Relaxed surfaces of TiAl2 (Cmmm)

Miller indices refer to the conventional cell with roughly a = 4.0 Å, b = 12.1 Å, c = 4.0 Å. A slab's termination, or an adsorbate's site, needn't be the most stable one. Unless it was free, the lattice is the bulk crystal's, which may come from another functional.

A (131) slab with NH added as an adsorbate (Al16HNTi8), relaxed in RPBE with the first 12 atoms held:
26
Lattice="5.6575 0 0 -1.5011 7.4469 0 0 0 21.8198" pbc="T T F"
Al -0.08 1.616 6.005
Al 2.768 1.573 5.997
Al 2.744 6.545 6.01
Al 1.262 4.132 6.088
Ti 4.122 4.018 6.247
Ti -0.142 6.625 6.347
Al 2.83 0.017 8.463
Al 5.611 0.021 8.482
Ti 1.368 2.395 8.467
Al 4.201 2.513 8.52
Al -0.048 4.886 8.47
Ti 2.776 5.043 8.562
Ti 4.276 0.791 10.751
Al 2.827 3.301 10.804
Ti -0.003 3.446 10.815
Al 4.239 5.822 10.834
Al 1.441 0.932 10.864
Al 1.45 5.809 10.88
Al 0.085 1.74 13.098
Ti 0.043 6.633 13.069
Ti 2.912 1.787 13.176
Al 1.446 4.153 13.261
Al 4.282 4.235 13.336
Al 2.909 6.733 13.28
N 2.949 0.087 14.265
H 2.873 0.047 15.287

A (131) slab with NH added as an adsorbate (Al16HNTi8), relaxed in RPBE with the first 12 atoms held:
26
Lattice="5.6575 0 0 -1.5011 7.4469 0 0 0 21.8198" pbc="T T F"
Al -0.08 1.616 6.005
Al 2.768 1.573 5.997
Al 2.744 6.545 6.01
Al 1.262 4.132 6.088
Ti 4.122 4.018 6.247
Ti -0.142 6.625 6.347
Al 2.83 0.017 8.463
Al 5.611 0.021 8.482
Ti 1.368 2.395 8.467
Al 4.201 2.513 8.52
Al -0.048 4.886 8.47
Ti 2.776 5.043 8.562
Ti 4.262 0.792 10.743
Al 1.42 0.959 10.838
Al 2.841 3.326 10.788
Al 1.414 5.832 10.82
Al 4.206 5.828 10.841
Ti 0.028 3.451 10.891
Ti 0.011 6.694 13.028
Al -0.115 1.816 13.212
Ti 2.793 1.897 13.181
Al 1.444 4.332 13.245
Al 2.775 6.722 13.159
Al 4.252 4.308 13.375
N 1.302 0.943 14.184
H 1.24 0.877 15.205
